Relaxed structures from a DFT study of interstitial vanadium inside the layer in free-standing monolayer 2H-MoTe2

They can include metastable forms and reference structures, such as a clean host or a free molecule. Learned potentials proposed many of the starting structures, and made any amorphous part.

A slab (Mo36Te72V, charge -1, net moment 2 μB), relaxed in HSE06:
109
Lattice="21.0747 0 0 -10.5374 18.2512 0 0 0 20" pbc="T T F"
Te 13.943 1.962 8.142
Te -1.707 5.257 8.083
Te -8.634 17.149 8.096
Te 5.107 17.165 8.101
Te 3.541 2.014 8.208
Te 7.029 2.024 8.204
Te 10.495 2.018 8.21
Te 12.313 5.047 8.232
Te 1.776 5.104 8.22
Te 5.282 5.07 8.226
Te 8.789 5.071 8.206
Te 3.534 8.129 8.206
Te 7.043 8.115 8.213
Te 10.553 8.103 8.221
Te 14.062 8.106 8.199
Te -3.502 8.177 8.194
Te 0.025 8.181 8.222
Te 12.306 11.139 8.207
Te -5.256 11.15 8.216
Te -1.751 11.182 8.197
Te 1.757 11.169 8.205
Te 5.273 11.15 8.21
Te 8.79 11.163 8.221
Te -6.984 14.157 8.206
Te -3.503 14.188 8.202
Te -0.023 14.187 8.203
Te 3.473 14.166 8.208
Te 6.992 14.2 8.223
Te 10.571 14.195 8.225
Te -5.233 17.223 8.224
Te -1.772 17.222 8.196
Te 1.69 17.209 8.223
Te 0.054 2.033 8.266
Te 17.508 2.099 8.313
Te 15.866 5.07 8.283
Te 8.762 17.227 8.273
Mo 7.05 0.001 10
V 19.319 1.047 10.001
Mo 5.286 3.019 10
Mo 8.76 3.048 10
Mo 12.26 2.983 10
Mo 15.551 2.965 10
Mo 1.841 3.074 10
Mo -1.654 3.465 10
Mo 3.527 6.114 10
Mo 7.047 6.088 10
Mo 10.541 6.066 10
Mo 14.057 6.114 10
Mo -3.368 6.198 10
Mo 0.014 6.152 10
Mo -5.27 9.129 10
Mo 5.285 9.127 10
Mo 8.793 9.129 10
Mo 12.318 9.121 10
Mo -1.758 9.191 10
Mo 1.794 9.165 9.999
Mo -7.014 12.147 10
Mo -3.495 12.177 9.999
Mo -0.006 12.176 9.999
Mo 3.508 12.155 10
Mo 7.012 12.168 10
Mo 10.567 12.161 10
Mo -8.695 15.212 10
Mo -5.243 15.18 10
Mo -1.767 15.206 10
Mo 1.717 15.174 10
Mo 5.186 15.219 10
Mo 8.779 15.154 10
Mo -10.214 18.045 10
Mo 6.681 18.072 10
Mo -7.008 18.218 10
Mo -0.058 18.241 10
Mo 3.455 18.212 10
Te 0.054 2.033 11.734
Te 17.508 2.099 11.688
Te 15.866 5.071 11.716
Te 8.762 17.227 11.728
Te 3.541 2.014 11.792
Te 7.029 2.024 11.796
Te 10.495 2.018 11.79
Te 12.312 5.047 11.768
Te 1.776 5.105 11.78
Te 5.282 5.07 11.773
Te 8.789 5.071 11.793
Te 3.534 8.129 11.793
Te 7.043 8.115 11.786
Te 10.553 8.103 11.778
Te 14.062 8.107 11.801
Te -3.502 8.178 11.805
Te 0.026 8.181 11.777
Te 5.273 11.15 11.789
Te 12.306 11.139 11.792
Te -5.256 11.15 11.783
Te -1.751 11.182 11.802
Te 1.757 11.169 11.794
Te 8.79 11.162 11.778
Te -6.984 14.156 11.793
Te -3.503 14.188 11.798
Te -0.023 14.187 11.796
Te 3.472 14.166 11.791
Te 6.992 14.199 11.776
Te 10.571 14.195 11.774
Te -5.233 17.223 11.775
Te -1.772 17.222 11.803
Te 1.69 17.209 11.777
Te 13.943 1.962 11.858
Te -1.707 5.258 11.917
Te -8.633 17.149 11.904
Te 5.106 17.165 11.899

A slab (Mo36Te72V, charge -1), relaxed in HSE06:
109
Lattice="21.0747 0 0 -10.5374 18.2512 0 0 0 20" pbc="T T F"
Te -1.762 5.3 8.121
Te 1.759 5.27 8.131
Te 5.13 17.146 8.113
Te -5.141 17.158 8.122
Te 7.014 2.016 8.218
Te 10.539 2.032 8.207
Te 14.069 2.015 8.219
Te 0.003 2.279 8.181
Te 5.25 5.067 8.218
Te 8.774 5.065 8.222
Te 12.301 5.065 8.223
Te 15.827 5.068 8.218
Te 7.027 8.105 8.21
Te 10.537 8.107 8.211
Te 14.048 8.108 8.211
Te -3.531 8.176 8.214
Te 0.004 8.216 8.202
Te 3.531 8.164 8.212
Te 5.253 11.142 8.195
Te 8.766 11.145 8.228
Te 12.31 11.145 8.225
Te -5.254 11.153 8.195
Te -1.748 11.18 8.2
Te 1.749 11.175 8.2
Te 6.944 14.149 8.189
Te -6.953 14.162 8.198
Te -3.468 14.166 8.207
Te 0 14.191 8.196
Te 3.466 14.157 8.208
Te 10.542 14.159 8.213
Te -1.733 17.229 8.216
Te 1.732 17.228 8.218
Te 3.441 1.972 8.311
Te 17.655 1.974 8.305
Te 8.736 17.128 8.264
Te -8.741 17.162 8.251
Mo 10.538 0.011 10
V 1.437 0.857 10
Mo 19.629 0.886 10
Mo 5.27 3.043 10
Mo 8.782 3.028 10
Mo 12.301 3.026 10
Mo 15.813 3.042 10
Mo 1.732 3.407 10
Mo -1.706 3.462 10
Mo 3.509 6.146 10
Mo 7.006 6.082 10
Mo 10.538 6.082 10
Mo 14.072 6.082 10
Mo -3.509 6.152 10
Mo -0.006 6.217 10
Mo 5.282 9.143 10
Mo 8.777 9.105 10
Mo 12.297 9.106 10
Mo -5.284 9.152 10
Mo -1.756 9.181 10
Mo 1.763 9.177 10
Mo -6.971 12.147 10
Mo -3.497 12.149 10
Mo 3.499 12.142 10
Mo 6.965 12.144 10
Mo 10.541 12.14 10
Mo 0.001 12.183 10
Mo 8.7 15.036 10
Mo 12.365 15.074 10
Mo -5.18 15.198 10
Mo -1.728 15.19 10
Mo 1.73 15.187 10
Mo 5.179 15.193 10
Mo -6.781 18.014 10
Mo 6.755 17.987 10
Mo -3.492 18.225 10
Mo 3.501 18.223 10
Te 3.441 1.971 11.689
Te 17.655 1.974 11.695
Te 8.736 17.128 11.736
Te -8.741 17.162 11.748
Te 7.014 2.016 11.782
Te 10.539 2.032 11.793
Te 14.069 2.015 11.781
Te 0.003 2.279 11.819
Te 5.25 5.067 11.783
Te 8.774 5.065 11.778
Te 12.301 5.065 11.777
Te 15.827 5.068 11.782
Te 7.027 8.105 11.79
Te 10.537 8.107 11.789
Te 14.048 8.108 11.789
Te -3.531 8.176 11.786
Te 0.004 8.216 11.798
Te 3.531 8.164 11.788
Te 5.253 11.142 11.805
Te 8.765 11.145 11.772
Te 12.31 11.145 11.775
Te -5.254 11.153 11.805
Te -1.748 11.18 11.8
Te 1.749 11.175 11.8
Te 6.944 14.149 11.811
Te -6.953 14.162 11.802
Te -3.468 14.166 11.793
Te 0 14.191 11.804
Te 3.466 14.157 11.792
Te 10.542 14.159 11.787
Te -1.733 17.229 11.784
Te 1.732 17.228 11.782
Te -1.762 5.3 11.879
Te 1.759 5.27 11.87
Te 5.13 17.146 11.887
Te -5.141 17.158 11.878

A slab (Mo36Te72V, charge -1, net moment 2 μB), relaxed in HSE06:
109
Lattice="21.0747 0 0 -10.5374 18.2512 0 0 0 20" pbc="T T F"
Te -1.75 5.296 8.123
Te 1.777 5.273 8.114
Te 5.097 17.131 8.116
Te -5.143 17.165 8.12
Te 7.019 2.019 8.213
Te 10.542 2.028 8.211
Te 14.06 1.979 8.22
Te 0.008 2.283 8.194
Te 5.266 5.075 8.218
Te 8.791 5.064 8.223
Te 12.325 5.054 8.22
Te 7.041 8.105 8.207
Te 10.553 8.102 8.215
Te 14.059 8.104 8.211
Te -3.522 8.199 8.19
Te 0.001 8.209 8.222
Te 3.537 8.163 8.214
Te 5.252 11.135 8.198
Te 8.774 11.145 8.229
Te -5.259 11.156 8.204
Te -1.752 11.187 8.196
Te 1.744 11.171 8.193
Te 12.308 11.151 8.22
Te 6.932 14.131 8.178
Te -6.959 14.167 8.191
Te -3.481 14.171 8.204
Te -0.016 14.184 8.195
Te 3.455 14.151 8.219
Te 10.531 14.181 8.224
Te 8.659 17.115 8.247
Te -8.735 17.175 8.25
Te -1.743 17.228 8.217
Te 1.7 17.207 8.2
Te 3.451 1.988 8.312
Te 17.67 1.95 8.305
Te 15.871 5.061 8.253
Mo 10.533 0.001 10
Mo 19.641 0.838 10.001
V 1.47 0.869 10
Mo 8.781 3.026 10
Mo 12.304 3.018 10
Mo 15.808 2.987 10
Mo 5.284 3.05 10
Mo -1.713 3.447 10
Mo 1.738 3.434 10
Mo 3.513 6.141 10
Mo 7.023 6.088 10
Mo 10.56 6.072 10
Mo 14.077 6.084 10
Mo -3.436 6.218 10
Mo 0.028 6.179 10
Mo -5.271 9.145 10
Mo 5.294 9.135 10
Mo 8.787 9.103 10
Mo 12.309 9.115 10
Mo -1.779 9.198 10
Mo 1.772 9.182 10
Mo 3.489 12.128 10
Mo 6.968 12.142 10
Mo 10.544 12.149 10
Mo -6.984 12.158 10
Mo -3.499 12.161 10
Mo -0.001 12.178 10
Mo 8.657 15.039 10
Mo -8.7 15.086 10
Mo -5.194 15.204 10
Mo -1.744 15.188 10
Mo 1.703 15.188 10
Mo 5.193 15.178 10
Mo -6.777 18.024 10
Mo 6.714 17.995 10
Mo -3.498 18.232 10
Mo 3.454 18.159 10
Te 3.451 1.989 11.688
Te 17.67 1.95 11.696
Te 15.871 5.061 11.747
Te 7.019 2.019 11.786
Te 10.542 2.028 11.789
Te 14.06 1.979 11.78
Te 0.008 2.283 11.806
Te 5.266 5.075 11.781
Te 8.791 5.064 11.777
Te 12.325 5.054 11.78
Te 7.041 8.105 11.793
Te 10.553 8.102 11.784
Te 14.059 8.104 11.789
Te -3.522 8.199 11.81
Te 0.001 8.209 11.778
Te 3.537 8.163 11.786
Te 5.252 11.135 11.802
Te 8.774 11.145 11.771
Te -5.26 11.156 11.796
Te -1.752 11.187 11.803
Te 1.744 11.171 11.806
Te 12.308 11.151 11.78
Te 6.932 14.13 11.823
Te -6.958 14.167 11.809
Te -3.481 14.171 11.796
Te -0.016 14.184 11.805
Te 3.455 14.151 11.781
Te 10.531 14.181 11.776
Te 8.659 17.115 11.753
Te -8.735 17.175 11.751
Te -1.743 17.228 11.783
Te 1.699 17.207 11.8
Te -1.75 5.296 11.877
Te 1.777 5.273 11.886
Te 5.096 17.131 11.885
Te -5.143 17.165 11.88

A slab (Mo36Te72V, charge -1, net moment 4 μB), relaxed in HSE06:
109
Lattice="21.0747 0 0 -10.5374 18.2512 0 0 0 20" pbc="T T F"
Te -1.752 5.245 8.126
Te 1.771 5.262 8.128
Te 5.091 17.134 8.115
Te -5.119 17.155 8.123
Te 7.03 2.017 8.216
Te 10.543 2.035 8.209
Te 14.064 2.012 8.215
Te 0.035 2.236 8.168
Te 5.265 5.076 8.219
Te 8.785 5.073 8.22
Te 12.306 5.068 8.223
Te 15.829 5.059 8.214
Te -3.527 8.147 8.215
Te 7.036 8.116 8.208
Te 10.542 8.123 8.218
Te 14.047 8.109 8.208
Te 0.001 8.191 8.207
Te 3.533 8.16 8.21
Te -5.255 11.142 8.207
Te 5.252 11.141 8.207
Te -1.75 11.161 8.197
Te 1.742 11.161 8.198
Te 8.773 11.169 8.219
Te 12.303 11.17 8.22
Te -6.914 14.148 8.15
Te 3.441 14.148 8.203
Te 6.896 14.138 8.153
Te -3.46 14.158 8.208
Te -0.007 14.178 8.197
Te 8.631 17.132 8.187
Te -8.693 17.163 8.244
Te -1.726 17.225 8.21
Te 1.715 17.223 8.214
Te 17.65 1.932 8.337
Te 3.466 1.987 8.311
Te 10.528 14.254 8.282
Mo 10.532 0.009 10
V 1.486 0.848 9.999
Mo 19.666 0.795 9.998
Mo 5.294 3.049 10
Mo 8.789 3.035 10
Mo 12.303 3.028 10
Mo 15.802 3.04 10
Mo -1.697 3.4 9.999
Mo 1.74 3.406 9.999
Mo -3.502 6.122 10
Mo 3.514 6.147 10
Mo 7.022 6.095 10
Mo 10.545 6.089 10
Mo 14.074 6.085 10
Mo 0.007 6.185 10
Mo 5.285 9.134 10
Mo 8.776 9.132 10
Mo 12.307 9.13 10
Mo 15.793 9.131 10
Mo -1.76 9.164 10
Mo 1.764 9.165 10
Mo -3.489 12.142 10
Mo 3.482 12.14 10
Mo -6.98 12.167 10
Mo -0.005 12.166 10
Mo 6.978 12.162 10
Mo 10.536 12.155 10
Mo -8.578 15.079 9.999
Mo 8.553 15.083 9.999
Mo -5.18 15.182 9.999
Mo -1.727 15.19 10
Mo 1.717 15.183 10
Mo 5.156 15.169 10
Mo -6.75 18.026 9.999
Mo 6.711 17.97 10
Mo -3.473 18.223 10
Mo 3.472 18.218 10
Te 17.65 1.932 11.661
Te 3.465 1.987 11.687
Te 10.528 14.254 11.717
Te 7.03 2.017 11.783
Te 10.543 2.035 11.791
Te 14.065 2.012 11.785
Te 0.034 2.235 11.829
Te 5.265 5.075 11.781
Te 8.785 5.073 11.779
Te 12.306 5.068 11.777
Te 15.829 5.059 11.785
Te -3.527 8.147 11.784
Te 7.036 8.115 11.792
Te 10.542 8.123 11.782
Te 14.047 8.109 11.791
Te 0.001 8.191 11.793
Te 3.533 8.16 11.79
Te -5.255 11.142 11.793
Te 5.252 11.141 11.793
Te -1.75 11.161 11.803
Te 1.742 11.161 11.802
Te 8.773 11.169 11.781
Te 12.303 11.17 11.779
Te -6.915 14.149 11.848
Te 3.441 14.148 11.797
Te 6.897 14.138 11.847
Te -3.461 14.159 11.792
Te -0.007 14.178 11.803
Te 8.632 17.133 11.81
Te -8.693 17.163 11.754
Te -1.727 17.225 11.79
Te 1.715 17.223 11.787
Te -1.752 5.245 11.873
Te 1.77 5.261 11.871
Te 5.091 17.135 11.885
Te -5.12 17.156 11.876

A slab (Mo36Te72V, charge -1, net moment 4 μB), relaxed in HSE06:
109
Lattice="21.0747 0 0 -10.5374 18.2512 0 0 0 20" pbc="T T F"
Te -1.747 5.249 8.111
Te 1.752 5.195 8.129
Te -8.598 17.094 8.076
Te 5.098 17.16 8.102
Te 7.012 2.022 8.212
Te 10.521 2.03 8.202
Te 14.032 2.016 8.215
Te 5.248 5.083 8.214
Te 8.766 5.068 8.223
Te 12.293 5.066 8.224
Te 15.819 5.088 8.216
Te 3.526 8.146 8.217
Te 7.029 8.119 8.21
Te 10.534 8.108 8.213
Te 14.048 8.108 8.206
Te -3.517 8.154 8.209
Te 0.01 8.18 8.216
Te -5.243 11.131 8.202
Te 12.308 11.134 8.213
Te -1.745 11.168 8.201
Te 1.752 11.17 8.2
Te 5.265 11.158 8.205
Te 8.781 11.163 8.221
Te -6.93 14.111 8.181
Te -3.479 14.168 8.207
Te -0.009 14.188 8.199
Te 3.468 14.166 8.209
Te 6.986 14.19 8.218
Te -5.194 17.176 8.156
Te -1.765 17.231 8.216
Te 1.7 17.227 8.217
Te 8.71 17.193 8.243
Te 3.486 1.984 8.296
Te 17.577 2.034 8.287
Te 0.05 2.077 8.31
Te 10.595 14.195 8.251
Mo 10.504 0.014 10
V 19.414 0.936 9.998
Mo 8.775 3.025 10
Mo 12.273 3.023 9.999
Mo 5.295 3.064 10
Mo 15.755 3.071 9.999
Mo 1.805 3.326 10
Mo -1.72 3.429 9.999
Mo -3.488 6.144 9.999
Mo 3.49 6.12 10
Mo 7.004 6.097 10
Mo 10.53 6.084 9.999
Mo 14.06 6.096 9.999
Mo 0 6.161 10
Mo 5.284 9.146 10
Mo 8.781 9.126 10
Mo 12.3 9.11 9.999
Mo 15.798 9.129 9.999
Mo -1.759 9.168 10
Mo 1.769 9.171 10
Mo -6.981 12.126 10
Mo 10.562 12.145 10
Mo -3.494 12.151 10
Mo 0 12.176 10
Mo 3.498 12.151 10
Mo 6.999 12.164 10
Mo -8.591 15.14 10
Mo -5.223 15.169 10
Mo -1.746 15.194 10
Mo 1.719 15.189 10
Mo 5.179 15.211 9.999
Mo 8.757 15.156 9.999
Mo -10.204 17.79 10
Mo 6.691 18.04 9.999
Mo -6.902 18.069 10
Mo -3.531 18.228 10
Mo 3.464 18.216 9.999
Te 3.485 1.983 11.704
Te 17.577 2.034 11.71
Te 0.049 2.076 11.688
Te 10.595 14.195 11.748
Te 7.012 2.022 11.788
Te 10.522 2.031 11.797
Te 14.033 2.016 11.783
Te 5.249 5.083 11.786
Te 8.767 5.068 11.777
Te 12.293 5.066 11.774
Te 15.819 5.088 11.781
Te 3.526 8.146 11.784
Te 7.029 8.119 11.79
Te 10.535 8.108 11.786
Te 14.048 8.107 11.793
Te -3.517 8.153 11.79
Te 0.009 8.179 11.784
Te -5.244 11.13 11.797
Te 12.308 11.134 11.786
Te -1.745 11.168 11.799
Te 1.752 11.17 11.8
Te 5.265 11.158 11.795
Te 8.781 11.163 11.779
Te -6.93 14.111 11.819
Te -3.479 14.168 11.793
Te -0.009 14.188 11.801
Te 3.468 14.167 11.791
Te 6.986 14.19 11.781
Te -5.194 17.176 11.843
Te -1.765 17.231 11.784
Te 1.701 17.228 11.782
Te 8.709 17.194 11.754
Te -1.747 5.248 11.888
Te 1.751 5.195 11.871
Te -8.597 17.094 11.924
Te 5.098 17.161 11.896

A slab (Mo36Te72V, charge -1), relaxed in HSE06:
109
Lattice="21.0747 0 0 -10.5374 18.2512 0 0 0 20" pbc="T T F"
Te 13.944 1.967 8.143
Te -1.715 5.261 8.082
Te -8.634 17.152 8.096
Te 5.106 17.162 8.101
Te 3.538 2.016 8.21
Te 7.028 2.026 8.204
Te 10.495 2.02 8.21
Te 12.311 5.049 8.232
Te 1.773 5.107 8.217
Te 5.279 5.071 8.227
Te 8.787 5.073 8.206
Te 3.53 8.13 8.206
Te 7.04 8.116 8.213
Te 10.55 8.105 8.222
Te 14.059 8.109 8.199
Te -3.506 8.18 8.194
Te 0.022 8.18 8.225
Te 12.303 11.142 8.207
Te -5.259 11.153 8.216
Te -1.754 11.183 8.198
Te 1.753 11.169 8.205
Te 5.27 11.151 8.211
Te 8.787 11.165 8.222
Te -6.987 14.16 8.207
Te -3.505 14.189 8.202
Te -0.026 14.189 8.203
Te 3.468 14.165 8.207
Te 6.989 14.201 8.224
Te 10.568 14.196 8.225
Te -5.233 17.224 8.223
Te -1.773 17.224 8.196
Te 1.691 17.212 8.226
Te 0.045 2.04 8.266
Te 17.501 2.093 8.311
Te 15.863 5.072 8.282
Te 8.766 17.226 8.273
Mo 7.049 0.002 10
V 19.317 1.047 10
Mo 5.284 3.02 10
Mo 12.26 2.985 10
Mo 15.552 2.969 10
Mo 1.838 3.081 10
Mo 8.759 3.051 10
Mo -1.669 3.469 10
Mo 0.009 6.147 10
Mo 3.522 6.116 10
Mo 7.044 6.09 10
Mo 10.538 6.069 10
Mo 14.056 6.117 10
Mo -3.374 6.2 10
Mo -5.274 9.131 10
Mo 5.281 9.128 10
Mo 8.79 9.131 10
Mo 12.315 9.124 10
Mo -1.763 9.191 10
Mo 1.791 9.166 10
Mo 14.058 12.149 10
Mo -3.498 12.179 10
Mo -0.009 12.177 10
Mo 3.504 12.156 10
Mo 7.008 12.169 10
Mo 10.565 12.163 10
Mo -8.7 15.215 10
Mo -5.244 15.183 10
Mo -1.769 15.208 10
Mo 1.715 15.175 10
Mo 5.179 15.217 10
Mo 8.778 15.155 10
Mo -10.211 18.051 10
Mo 6.684 18.065 10
Mo -7.007 18.216 10
Mo -0.059 18.244 10
Mo 3.459 18.218 10
Te 0.045 2.04 11.734
Te 17.501 2.093 11.689
Te 15.863 5.073 11.718
Te 8.766 17.227 11.727
Te 3.538 2.016 11.791
Te 7.028 2.026 11.796
Te 10.495 2.02 11.79
Te 12.311 5.049 11.768
Te 1.773 5.107 11.783
Te 5.279 5.071 11.773
Te 8.787 5.073 11.794
Te 3.53 8.13 11.794
Te 7.04 8.116 11.787
Te 10.55 8.105 11.778
Te 14.059 8.109 11.801
Te -3.506 8.18 11.806
Te 0.022 8.18 11.775
Te 12.303 11.142 11.793
Te -5.259 11.153 11.784
Te -1.754 11.183 11.802
Te 1.753 11.169 11.795
Te 5.269 11.151 11.789
Te 8.787 11.165 11.778
Te -6.987 14.16 11.793
Te -3.505 14.189 11.798
Te -0.026 14.189 11.797
Te 3.468 14.165 11.793
Te 6.989 14.201 11.776
Te 10.568 14.196 11.775
Te -5.233 17.224 11.777
Te -1.773 17.224 11.804
Te 1.691 17.212 11.775
Te 13.944 1.967 11.857
Te -1.715 5.261 11.918
Te -8.634 17.152 11.904
Te 5.106 17.163 11.899

A slab (Mo36Te72V, charge -2, net moment 1 μB), relaxed in r2SCAN+rVV10:
109
Lattice="21.2375 0 0 -10.6187 18.3922 0 0 0 20" pbc="T T F"
Te 1.755 5.282 8.089
Te -5.099 17.243 8.093
Te 8.658 17.309 8.051
Te 7.079 1.985 8.223
Te 10.609 2.039 8.206
Te 14.122 2.048 8.204
Te 17.634 2.034 8.211
Te -0.064 2.119 8.235
Te -1.8 5.146 8.196
Te 5.254 5.12 8.235
Te 8.813 5.101 8.216
Te 12.359 5.119 8.209
Te 15.902 5.122 8.217
Te -3.554 8.181 8.196
Te -0.016 8.206 8.221
Te 3.54 8.234 8.189
Te 7.07 8.184 8.204
Te 10.601 8.189 8.215
Te 14.136 8.184 8.204
Te -5.286 11.207 8.2
Te -1.748 11.222 8.189
Te 1.77 11.246 8.193
Te 5.299 11.247 8.206
Te 8.839 11.258 8.195
Te 12.383 11.275 8.229
Te -6.965 14.244 8.156
Te -3.462 14.239 8.213
Te 0.031 14.273 8.193
Te 3.519 14.291 8.193
Te 7.014 14.281 8.191
Te -1.69 17.323 8.191
Te 1.765 17.352 8.196
Te 5.231 17.355 8.2
Te 3.511 1.993 8.268
Te 10.59 14.38 8.268
Te -8.721 17.267 8.259
Mo 14.107 -0.002 10
Mo 1.617 0.915 10
Mo 8.843 3.043 10
Mo 5.341 3.058 10
Mo 12.365 3.072 10
Mo 15.881 3.069 10
Mo 19.355 3.137 10
Mo 1.728 3.472 10
Mo 10.589 6.134 10
Mo 14.127 6.147 10
Mo -3.552 6.164 10
Mo -0.004 6.151 10
Mo 3.45 6.23 10
Mo 7.051 6.152 10
Mo -1.795 9.211 10
Mo 1.78 9.233 10
Mo 5.304 9.212 10
Mo 8.828 9.219 10
Mo 12.381 9.209 10
Mo 15.923 9.178 10
Mo -3.499 12.202 10
Mo 0.011 12.244 10
Mo -7.013 12.253 10
Mo 3.52 12.264 10
Mo 7.061 12.253 10
Mo 10.576 12.277 10
Mo -8.682 15.154 10
Mo -5.208 15.283 10
Mo -1.699 15.288 10
Mo 1.769 15.306 10
Mo 5.256 15.303 10
Mo 8.681 15.369 10
Mo -6.685 18.117 10
Mo -3.454 18.271 10
Mo 0.025 18.379 10
Mo 6.97 18.373 10
V 9.951 18.383 10
Te 3.511 1.993 11.732
Te 10.589 14.379 11.732
Te -8.721 17.267 11.742
Te 7.08 1.985 11.777
Te 10.609 2.039 11.794
Te 14.122 2.048 11.796
Te 17.634 2.034 11.789
Te -0.064 2.119 11.766
Te -1.8 5.146 11.804
Te 5.254 5.12 11.764
Te 8.813 5.101 11.784
Te 12.359 5.119 11.791
Te 15.902 5.122 11.782
Te -3.554 8.181 11.804
Te -0.015 8.206 11.778
Te 3.54 8.235 11.81
Te 7.07 8.184 11.795
Te 10.601 8.189 11.785
Te 14.136 8.184 11.796
Te -5.286 11.207 11.799
Te -1.747 11.222 11.811
Te 1.77 11.246 11.806
Te 5.299 11.247 11.793
Te 8.839 11.258 11.804
Te 12.383 11.275 11.771
Te -6.965 14.244 11.844
Te -3.462 14.239 11.787
Te 0.031 14.272 11.807
Te 3.519 14.291 11.806
Te 7.014 14.281 11.809
Te -1.689 17.323 11.808
Te 1.765 17.352 11.803
Te 5.231 17.355 11.799
Te 1.755 5.282 11.911
Te -5.098 17.242 11.908
Te 8.657 17.309 11.949

A slab (Mo36Te72V, charge -2, net moment 3 μB), relaxed in r2SCAN+rVV10:
109
Lattice="21.2375 0 0 -10.6187 18.3922 0 0 0 20" pbc="T T F"
Te 1.745 5.336 8.079
Te -5.123 17.232 8.079
Te 8.697 17.281 8.083
Te 7.063 1.978 8.226
Te 10.608 2.028 8.203
Te 14.134 2.036 8.2
Te 17.667 2.025 8.207
Te 5.246 5.124 8.226
Te 8.807 5.082 8.219
Te 12.365 5.099 8.207
Te 15.918 5.103 8.22
Te -1.781 5.159 8.203
Te -3.556 8.188 8.197
Te -0.023 8.248 8.206
Te 7.062 8.17 8.203
Te 10.6 8.156 8.207
Te 14.141 8.162 8.205
Te 3.538 8.251 8.193
Te -5.304 11.215 8.197
Te -1.759 11.243 8.19
Te 5.298 11.247 8.194
Te 8.832 11.219 8.201
Te 12.38 11.231 8.22
Te 1.77 11.266 8.194
Te -3.485 14.245 8.206
Te -7.039 14.267 8.203
Te 0.025 14.289 8.194
Te 3.534 14.299 8.197
Te 7.045 14.267 8.202
Te 10.59 14.285 8.207
Te -1.701 17.327 8.193
Te 1.773 17.353 8.194
Te 5.262 17.356 8.202
Te 3.499 2.018 8.261
Te -0.037 2.116 8.256
Te -8.801 17.299 8.256
Mo 1.702 0.98 10.001
Mo 8.84 3.022 9.999
Mo 15.896 3.04 9.998
Mo 5.331 3.076 10.001
Mo 12.371 3.054 9.999
Mo 19.359 3.137 9.999
Mo 1.728 3.564 10.001
Mo 7.039 6.141 9.999
Mo 10.591 6.113 9.999
Mo 14.135 6.124 9.998
Mo -3.546 6.168 9.999
Mo -0.002 6.221 9.999
Mo 3.462 6.248 10
Mo -1.798 9.233 9.998
Mo 5.308 9.228 9.999
Mo 8.833 9.183 9.999
Mo 12.372 9.176 9.998
Mo 15.916 9.186 9.998
Mo 1.768 9.253 9.999
Mo -7.048 12.234 9.998
Mo -3.52 12.216 9.998
Mo 7.056 12.232 9.998
Mo 10.583 12.243 9.998
Mo 0.007 12.263 9.998
Mo 3.534 12.268 9.998
Mo 12.4 15.193 9.999
Mo -5.229 15.277 9.999
Mo -1.718 15.293 9.999
Mo 1.775 15.315 9.998
Mo 5.285 15.31 9.998
Mo 8.788 15.282 9.999
Mo -6.666 18.105 10.001
V 10.168 18.13 9.999
Mo -3.474 18.262 10
Mo 0.029 18.372 9.999
Mo 3.505 18.383 9.998
Mo 7.012 18.359 9.999
Te 3.5 2.018 11.741
Te -0.038 2.117 11.744
Te -8.801 17.298 11.744
Te 7.064 1.978 11.774
Te 10.609 2.028 11.795
Te 14.134 2.036 11.796
Te 17.667 2.025 11.791
Te 5.247 5.125 11.774
Te 8.807 5.083 11.779
Te 12.365 5.099 11.79
Te 15.918 5.103 11.777
Te -1.782 5.159 11.795
Te -3.556 8.188 11.799
Te -0.023 8.248 11.792
Te 7.063 8.17 11.795
Te 10.6 8.156 11.79
Te 14.141 8.162 11.791
Te 3.538 8.252 11.805
Te -5.304 11.215 11.799
Te -1.759 11.243 11.807
Te 5.298 11.248 11.804
Te 8.832 11.219 11.796
Te 12.38 11.23 11.777
Te 1.77 11.266 11.803
Te -3.485 14.245 11.792
Te -7.039 14.266 11.795
Te 0.026 14.289 11.803
Te 3.534 14.299 11.8
Te 7.045 14.267 11.795
Te 10.59 14.284 11.79
Te -1.7 17.327 11.805
Te 1.774 17.353 11.803
Te 5.262 17.356 11.794
Te 1.744 5.337 11.921
Te -5.122 17.231 11.921
Te 8.697 17.28 11.914
